Relaxed structures from a DFT study of atomic N adsorbed on Rh(111) precovered with 4.0 NH per nm²

They can include metastable forms and reference structures, such as a clean host or a free molecule. Learned potentials proposed many of the starting structures, and made any amorphous part.

A slab (H4N4Rh64), relaxed in rev-vdW-DF2 with the first 32 atoms held:
72
Lattice="10.7803 0 0 -5.3901 9.336 0 0 0 22.5" pbc="T T F"
Rh 0 1.556 6
Rh 2.695 1.556 6
Rh 5.39 1.556 6
Rh 8.085 1.556 6
Rh -1.347 3.89 6
Rh 1.347 3.89 6
Rh 4.043 3.89 6
Rh 6.738 3.89 6
Rh -2.695 6.224 6
Rh 0 6.224 6
Rh 2.695 6.224 6
Rh 5.39 6.224 6
Rh -4.043 8.558 6
Rh -1.348 8.558 6
Rh 1.348 8.558 6
Rh 4.043 8.558 6
Rh 1.347 0.778 8.2
Rh 4.043 0.778 8.2
Rh 6.738 0.778 8.2
Rh 9.433 0.778 8.2
Rh 0 3.112 8.2
Rh 2.695 3.112 8.2
Rh 5.39 3.112 8.2
Rh 8.085 3.112 8.2
Rh -1.347 5.446 8.2
Rh 1.347 5.446 8.2
Rh 4.043 5.446 8.2
Rh 6.738 5.446 8.2
Rh -2.695 7.78 8.2
Rh 0 7.78 8.2
Rh 2.695 7.78 8.2
Rh 5.39 7.78 8.2
Rh 2.689 0.004 10.347
Rh 8.079 0.004 10.347
Rh -0.007 4.672 10.347
Rh 5.384 4.672 10.347
Rh -0.003 0.005 10.375
Rh 5.387 0.005 10.375
Rh -1.339 2.329 10.377
Rh 1.342 2.334 10.375
Rh 4.051 2.329 10.377
Rh 6.732 2.334 10.374
Rh -2.698 4.673 10.375
Rh 2.692 4.673 10.375
Rh -4.034 6.997 10.377
Rh -1.353 7.002 10.375
Rh 1.356 6.997 10.377
Rh 4.037 7.002 10.375
Rh -0.007 1.56 12.502
Rh 5.383 1.56 12.502
Rh -2.702 6.228 12.502
Rh 2.688 6.228 12.502
Rh 2.69 1.602 12.626
Rh 8.08 1.602 12.626
Rh -1.39 3.872 12.626
Rh 1.369 3.878 12.632
Rh 4 3.872 12.626
Rh 6.759 3.878 12.632
Rh -0.005 6.269 12.626
Rh 5.385 6.269 12.626
Rh -4.085 8.54 12.626
Rh -1.326 8.546 12.632
Rh 1.305 8.54 12.626
Rh 4.065 8.546 12.632
N 2.68 0.009 13.797
N 8.071 0.008 13.797
N -0.015 4.677 13.797
N 5.375 4.676 13.798
H 2.676 0.011 14.824
H 8.066 0.011 14.824
H -0.019 4.679 14.824
H 5.371 4.679 14.824

A slab (H4N4Rh64), relaxed in rev-vdW-DF2 with the first 32 atoms held:
72
Lattice="10.7803 0 0 -5.3901 9.336 0 0 0 22.5" pbc="T T F"
Rh 0 1.556 6
Rh 2.695 1.556 6
Rh 5.39 1.556 6
Rh 8.085 1.556 6
Rh -1.347 3.89 6
Rh 1.347 3.89 6
Rh 4.043 3.89 6
Rh 6.738 3.89 6
Rh -2.695 6.224 6
Rh 0 6.224 6
Rh 2.695 6.224 6
Rh 5.39 6.224 6
Rh -4.043 8.558 6
Rh -1.348 8.558 6
Rh 1.348 8.558 6
Rh 4.043 8.558 6
Rh 1.347 0.778 8.2
Rh 4.043 0.778 8.2
Rh 6.738 0.778 8.2
Rh 9.433 0.778 8.2
Rh 0 3.112 8.2
Rh 2.695 3.112 8.2
Rh 5.39 3.112 8.2
Rh 8.085 3.112 8.2
Rh -1.347 5.446 8.2
Rh 1.347 5.446 8.2
Rh 4.043 5.446 8.2
Rh 6.738 5.446 8.2
Rh -2.695 7.78 8.2
Rh 0 7.78 8.2
Rh 2.695 7.78 8.2
Rh 5.39 7.78 8.2
Rh 5.387 0.003 10.337
Rh 10.777 0.003 10.337
Rh -0.003 4.671 10.337
Rh 5.387 4.671 10.337
Rh 2.694 0.009 10.39
Rh 8.084 0.009 10.39
Rh -1.342 2.335 10.375
Rh 1.346 2.332 10.373
Rh 4.048 2.335 10.375
Rh 6.736 2.332 10.373
Rh -2.696 4.677 10.39
Rh 2.694 4.677 10.39
Rh -1.343 7.003 10.375
Rh 1.346 7 10.373
Rh 4.048 7.003 10.375
Rh 6.736 7 10.373
Rh 2.687 1.603 12.529
Rh 8.077 1.603 12.529
Rh -2.703 6.272 12.529
Rh 2.687 6.272 12.529
Rh -0.005 1.539 12.605
Rh 5.385 1.539 12.604
Rh -1.385 3.861 12.633
Rh 1.364 3.861 12.629
Rh 4.007 3.861 12.632
Rh 6.754 3.861 12.628
Rh -0.005 6.208 12.605
Rh 5.385 6.207 12.604
Rh -4.026 8.529 12.628
Rh -1.384 8.529 12.632
Rh 1.364 8.529 12.628
Rh 4.006 8.529 12.632
N -0.008 4.648 13.809
N 5.382 4.648 13.809
N -0.009 9.315 13.809
N 5.382 9.316 13.809
H -0.007 4.666 14.836
H 5.383 4.666 14.836
H -0.007 9.333 14.836
H 5.384 9.334 14.836

A slab (H4N4Rh64), relaxed in rev-vdW-DF2 with the first 32 atoms held:
72
Lattice="10.7803 0 0 -5.3901 9.336 0 0 0 22.5" pbc="T T F"
Rh 0 1.556 6
Rh 2.695 1.556 6
Rh 5.39 1.556 6
Rh 8.085 1.556 6
Rh -1.347 3.89 6
Rh 1.347 3.89 6
Rh 4.043 3.89 6
Rh 6.738 3.89 6
Rh -2.695 6.224 6
Rh 0 6.224 6
Rh 2.695 6.224 6
Rh 5.39 6.224 6
Rh -4.043 8.558 6
Rh -1.348 8.558 6
Rh 1.348 8.558 6
Rh 4.043 8.558 6
Rh 1.347 0.778 8.2
Rh 4.043 0.778 8.2
Rh 6.738 0.778 8.2
Rh 9.433 0.778 8.2
Rh 0 3.112 8.2
Rh 2.695 3.112 8.2
Rh 5.39 3.112 8.2
Rh 8.085 3.112 8.2
Rh -1.347 5.446 8.2
Rh 1.347 5.446 8.2
Rh 4.043 5.446 8.2
Rh 6.738 5.446 8.2
Rh -2.695 7.78 8.2
Rh 0 7.78 8.2
Rh 2.695 7.78 8.2
Rh 5.39 7.78 8.2
Rh 8.084 0.001 10.348
Rh 5.389 4.674 10.345
Rh -2.701 9.334 10.345
Rh 5.39 0.004 10.377
Rh -1.345 2.329 10.373
Rh 1.342 2.327 10.357
Rh 4.052 2.329 10.384
Rh 6.734 2.332 10.377
Rh -0.009 4.673 10.365
Rh 2.698 4.677 10.357
Rh 8.077 4.671 10.363
Rh -4.034 6.997 10.397
Rh -1.354 7.008 10.363
Rh 1.353 7.002 10.374
Rh 4.044 7.005 10.385
Rh 5.388 9.333 10.386
Rh -0.009 1.614 12.515
Rh 5.388 1.558 12.499
Rh 1.388 3.867 12.538
Rh 2.639 6.202 12.515
Rh 2.673 1.606 12.63
Rh 8.085 1.612 12.617
Rh -1.351 3.87 12.633
Rh 3.988 3.884 12.63
Rh 6.716 3.872 12.624
Rh -2.676 6.213 12.605
Rh 0.015 6.237 12.633
Rh 5.386 6.269 12.629
Rh -4.084 8.538 12.629
Rh 1.299 8.53 12.617
Rh 4.061 8.547 12.638
Rh -1.342 8.585 12.624
N 2.668 0.024 13.803
N 8.056 0.017 13.784
N 5.356 4.678 13.803
N -1.335 5.439 13.836
H 2.679 0.037 14.83
H 8.043 0.023 14.811
H 5.351 4.663 14.83
H -1.343 5.443 14.863

A slab (H4N4Rh64), relaxed in rev-vdW-DF2 with the first 32 atoms held:
72
Lattice="10.7803 0 0 -5.3901 9.336 0 0 0 22.5" pbc="T T F"
Rh 0 1.556 6
Rh 2.695 1.556 6
Rh 5.39 1.556 6
Rh 8.085 1.556 6
Rh -1.347 3.89 6
Rh 1.347 3.89 6
Rh 4.043 3.89 6
Rh 6.738 3.89 6
Rh -2.695 6.224 6
Rh 0 6.224 6
Rh 2.695 6.224 6
Rh 5.39 6.224 6
Rh -4.043 8.558 6
Rh -1.348 8.558 6
Rh 1.348 8.558 6
Rh 4.043 8.558 6
Rh 1.347 0.778 8.2
Rh 4.043 0.778 8.2
Rh 6.738 0.778 8.2
Rh 9.433 0.778 8.2
Rh 0 3.112 8.2
Rh 2.695 3.112 8.2
Rh 5.39 3.112 8.2
Rh 8.085 3.112 8.2
Rh -1.347 5.446 8.2
Rh 1.347 5.446 8.2
Rh 4.043 5.446 8.2
Rh 6.738 5.446 8.2
Rh -2.695 7.78 8.2
Rh 0 7.78 8.2
Rh 2.695 7.78 8.2
Rh 5.39 7.78 8.2
Rh 8.087 0.002 10.345
Rh 5.392 4.67 10.345
Rh 5.393 0.004 10.36
Rh 1.337 2.333 10.357
Rh 4.048 2.335 10.375
Rh 6.74 2.335 10.384
Rh 9.429 2.322 10.39
Rh -0.011 4.666 10.365
Rh 2.698 4.672 10.36
Rh 8.076 4.665 10.372
Rh -1.358 7.001 10.357
Rh 1.353 7.003 10.375
Rh 4.045 7.003 10.384
Rh 6.734 6.99 10.391
Rh -2.706 9.334 10.365
Rh 5.38 9.333 10.372
Rh 5.342 1.539 12.511
Rh 1.378 3.914 12.534
Rh 2.647 6.207 12.511
Rh -1.317 8.582 12.534
Rh 0.013 1.601 12.623
Rh 2.716 1.565 12.632
Rh 8.095 1.613 12.612
Rh -1.357 3.878 12.631
Rh 3.982 3.874 12.619
Rh 6.719 3.87 12.627
Rh 0.021 6.233 12.632
Rh -2.682 6.269 12.623
Rh 5.4 6.282 12.612
Rh -4.052 8.546 12.631
Rh 1.287 8.542 12.619
Rh 4.024 8.538 12.627
N 8.041 0.021 13.784
N 1.354 0.79 13.834
N 5.345 4.688 13.784
N -1.341 5.458 13.834
H 8.027 0.01 14.811
H 5.332 4.678 14.811
H 1.361 0.803 14.86
H -1.334 5.472 14.86

A slab (H4N5Rh64), relaxed in rev-vdW-DF2 with the first 32 atoms held:
73
Lattice="10.7803 0 0 -5.3901 9.336 0 0 0 22.5" pbc="T T F"
Rh 0 1.556 6
Rh 2.695 1.556 6
Rh 5.39 1.556 6
Rh 8.085 1.556 6
Rh -1.347 3.89 6
Rh 1.347 3.89 6
Rh 4.043 3.89 6
Rh 6.738 3.89 6
Rh -2.695 6.224 6
Rh 0 6.224 6
Rh 2.695 6.224 6
Rh 5.39 6.224 6
Rh -4.043 8.558 6
Rh -1.348 8.558 6
Rh 1.348 8.558 6
Rh 4.043 8.558 6
Rh 1.347 0.778 8.2
Rh 4.043 0.778 8.2
Rh 6.738 0.778 8.2
Rh 9.433 0.778 8.2
Rh 0 3.112 8.2
Rh 2.695 3.112 8.2
Rh 5.39 3.112 8.2
Rh 8.085 3.112 8.2
Rh -1.347 5.446 8.2
Rh 1.347 5.446 8.2
Rh 4.043 5.446 8.2
Rh 6.738 5.446 8.2
Rh -2.695 7.78 8.2
Rh 0 7.78 8.2
Rh 2.695 7.78 8.2
Rh 5.39 7.78 8.2
Rh 1.346 2.338 10.335
Rh -1.345 7.004 10.346
Rh 4.034 7.003 10.349
Rh 2.692 9.33 10.336
Rh -1.343 2.329 10.371
Rh 4.034 2.333 10.353
Rh 6.729 2.326 10.368
Rh -2.687 4.665 10.372
Rh -0.001 4.67 10.385
Rh 2.701 4.66 10.389
Rh 5.387 4.673 10.36
Rh -4.044 7.008 10.373
Rh 1.358 7.006 10.393
Rh -2.699 9.33 10.379
Rh 0.011 9.332 10.389
Rh 5.382 9.331 10.401
Rh -1.394 3.88 12.523
Rh -4.041 8.553 12.502
Rh 2.674 1.535 12.631
Rh 0.003 1.577 12.59
Rh 5.333 1.571 12.609
Rh 8.114 1.607 12.614
Rh 1.347 3.938 12.636
Rh 4.062 3.883 12.601
Rh 6.754 3.904 12.635
Rh -2.733 6.198 12.618
Rh 0.019 6.217 12.634
Rh 2.669 6.166 12.623
Rh 5.418 6.243 12.617
Rh -1.349 8.613 12.629
Rh 1.317 8.581 12.615
Rh 4.059 8.57 12.724
N 7.984 0.095 13.716
N 1.331 2.357 13.82
N 5.396 3.117 13.843
N 4.034 6.895 13.833
N -1.37 7.014 13.794
H 1.313 2.333 14.847
H -1.371 7.02 14.821
H 5.386 3.109 14.87
H 4.013 6.903 14.861

A slab (H4N5Rh64), relaxed in rev-vdW-DF2 with the first 32 atoms held:
73
Lattice="10.7803 0 0 -5.3901 9.336 0 0 0 22.5" pbc="T T F"
Rh 0 1.556 6
Rh 2.695 1.556 6
Rh 5.39 1.556 6
Rh 8.085 1.556 6
Rh -1.347 3.89 6
Rh 1.347 3.89 6
Rh 4.043 3.89 6
Rh 6.738 3.89 6
Rh -2.695 6.224 6
Rh 0 6.224 6
Rh 2.695 6.224 6
Rh 5.39 6.224 6
Rh -4.043 8.558 6
Rh -1.348 8.558 6
Rh 1.348 8.558 6
Rh 4.043 8.558 6
Rh 1.347 0.778 8.2
Rh 4.043 0.778 8.2
Rh 6.738 0.778 8.2
Rh 9.433 0.778 8.2
Rh 0 3.112 8.2
Rh 2.695 3.112 8.2
Rh 5.39 3.112 8.2
Rh 8.085 3.112 8.2
Rh -1.347 5.446 8.2
Rh 1.347 5.446 8.2
Rh 4.043 5.446 8.2
Rh 6.738 5.446 8.2
Rh -2.695 7.78 8.2
Rh 0 7.78 8.2
Rh 2.695 7.78 8.2
Rh 5.39 7.78 8.2
Rh 8.078 -0.001 10.324
Rh 5.396 0.002 10.388
Rh 10.777 -0.001 10.355
Rh 1.348 2.339 10.373
Rh 4.035 2.331 10.371
Rh 6.733 2.327 10.367
Rh 9.434 2.324 10.371
Rh -2.692 4.67 10.384
Rh -0.005 4.672 10.368
Rh 2.696 4.665 10.358
Rh 5.393 4.67 10.359
Rh -4.036 7.007 10.382
Rh -1.344 7.001 10.359
Rh 1.35 7.004 10.388
Rh 4.033 7.004 10.383
Rh -2.691 9.329 10.368
Rh -1.394 3.844 12.534
Rh 5.381 6.277 12.549
Rh 2.666 1.545 12.619
Rh 0.019 1.613 12.602
Rh 5.324 1.567 12.607
Rh 8.118 1.593 12.614
Rh 1.345 3.919 12.607
Rh 4.057 3.879 12.616
Rh 6.748 3.904 12.636
Rh -2.746 6.21 12.614
Rh 2.727 6.167 12.602
Rh 4.04 8.512 12.608
Rh -4.094 8.565 12.629
Rh -1.328 8.569 12.618
Rh 1.319 8.591 12.597
Rh -0.008 6.226 12.739
N 8.087 0.011 13.657
N 1.312 0.792 13.847
N 5.395 3.116 13.846
N 1.414 5.42 13.877
N -1.457 7.037 13.85
H 1.294 0.81 14.873
H 5.375 3.111 14.873
H 1.471 5.387 14.902
H -1.509 7.074 14.876

A slab (H4N5Rh64), relaxed in rev-vdW-DF2 with the first 32 atoms held:
73
Lattice="10.7803 0 0 -5.3901 9.336 0 0 0 22.5" pbc="T T F"
Rh 0 1.556 6
Rh 2.695 1.556 6
Rh 5.39 1.556 6
Rh 8.085 1.556 6
Rh -1.347 3.89 6
Rh 1.347 3.89 6
Rh 4.043 3.89 6
Rh 6.738 3.89 6
Rh -2.695 6.224 6
Rh 0 6.224 6
Rh 2.695 6.224 6
Rh 5.39 6.224 6
Rh -4.043 8.558 6
Rh -1.348 8.558 6
Rh 1.348 8.558 6
Rh 4.043 8.558 6
Rh 1.347 0.778 8.2
Rh 4.043 0.778 8.2
Rh 6.738 0.778 8.2
Rh 9.433 0.778 8.2
Rh 0 3.112 8.2
Rh 2.695 3.112 8.2
Rh 5.39 3.112 8.2
Rh 8.085 3.112 8.2
Rh -1.347 5.446 8.2
Rh 1.347 5.446 8.2
Rh 4.043 5.446 8.2
Rh 6.738 5.446 8.2
Rh -2.695 7.78 8.2
Rh 0 7.78 8.2
Rh 2.695 7.78 8.2
Rh 5.39 7.78 8.2
Rh 8.082 0.001 10.33
Rh 5.392 4.665 10.339
Rh -1.351 7.006 10.35
Rh 5.391 0.004 10.377
Rh 1.352 2.333 10.369
Rh 4.044 2.342 10.361
Rh 6.731 2.328 10.396
Rh 9.43 2.326 10.365
Rh -2.691 4.667 10.396
Rh -0.005 4.669 10.37
Rh 2.694 4.668 10.372
Rh -4.033 6.989 10.377
Rh 1.352 7.002 10.363
Rh 4.039 6.994 10.394
Rh -2.697 9.333 10.374
Rh 5.382 9.334 10.368
Rh 2.635 6.173 12.518
Rh -4.118 8.559 12.539
Rh 0.061 1.549 12.613
Rh 2.713 1.542 12.623
Rh 5.356 1.557 12.591
Rh 8.051 1.594 12.622
Rh -1.361 3.842 12.625
Rh 1.363 3.896 12.629
Rh 4.008 3.916 12.618
Rh 6.751 3.886 12.613
Rh -2.683 6.224 12.588
Rh 0.014 6.247 12.616
Rh 5.404 6.256 12.627
Rh 1.368 8.515 12.599
Rh 4.09 8.543 12.623
Rh -1.351 8.558 12.754
N 8.09 0.004 13.653
N 0.016 3.099 13.842
N 5.38 4.675 13.814
N 4.05 0.853 13.888
N -1.355 6.902 13.865
H 5.363 4.687 14.841
H 4.047 0.929 14.912
H 0.013 3.071 14.868
H -1.354 6.825 14.89

A slab (H4N5Rh64), relaxed in rev-vdW-DF2 with the first 32 atoms held:
73
Lattice="10.7803 0 0 -5.3901 9.336 0 0 0 22.5" pbc="T T F"
Rh 0 1.556 6
Rh 2.695 1.556 6
Rh 5.39 1.556 6
Rh 8.085 1.556 6
Rh -1.347 3.89 6
Rh 1.347 3.89 6
Rh 4.043 3.89 6
Rh 6.738 3.89 6
Rh -2.695 6.224 6
Rh 0 6.224 6
Rh 2.695 6.224 6
Rh 5.39 6.224 6
Rh -4.043 8.558 6
Rh -1.348 8.558 6
Rh 1.348 8.558 6
Rh 4.043 8.558 6
Rh 1.347 0.778 8.2
Rh 4.043 0.778 8.2
Rh 6.738 0.778 8.2
Rh 9.433 0.778 8.2
Rh 0 3.112 8.2
Rh 2.695 3.112 8.2
Rh 5.39 3.112 8.2
Rh 8.085 3.112 8.2
Rh -1.347 5.446 8.2
Rh 1.347 5.446 8.2
Rh 4.043 5.446 8.2
Rh 6.738 5.446 8.2
Rh -2.695 7.78 8.2
Rh 0 7.78 8.2
Rh 2.695 7.78 8.2
Rh 5.39 7.78 8.2
Rh 2.697 0.002 10.342
Rh 8.077 0.003 10.344
Rh 6.733 2.328 10.339
Rh -0.002 4.671 10.335
Rh -0.001 0.009 10.374
Rh 5.396 0.008 10.403
Rh 1.349 2.331 10.377
Rh 4.05 2.331 10.389
Rh 9.429 2.325 10.402
Rh -2.692 4.665 10.37
Rh 2.691 4.662 10.352
Rh 5.388 4.663 10.372
Rh -4.035 6.999 10.37
Rh -1.348 7.004 10.385
Rh 1.354 6.998 10.395
Rh 4.035 7.007 10.36
Rh 0.008 1.553 12.506
Rh -2.748 6.207 12.518
Rh 2.7 1.605 12.629
Rh 5.373 1.595 12.594
Rh -1.346 3.909 12.595
Rh 1.33 3.865 12.631
Rh 3.997 3.897 12.62
Rh 6.774 3.925 12.616
Rh 2.715 6.206 12.596
Rh 5.407 6.237 12.638
Rh -0.004 6.26 12.626
Rh -4.065 8.533 12.616
Rh -1.341 8.55 12.626
Rh 1.312 8.504 12.635
Rh 4.088 8.561 12.621
Rh 8.097 1.575 12.726
N 2.706 9.209 13.711
N 2.677 0.018 13.809
N 6.649 2.408 13.837
N -0.01 4.685 13.822
N 4.046 5.452 13.845
H 2.673 0.025 14.836
H -0.019 4.665 14.849
H 6.632 2.383 14.864
H 4.02 5.476 14.87
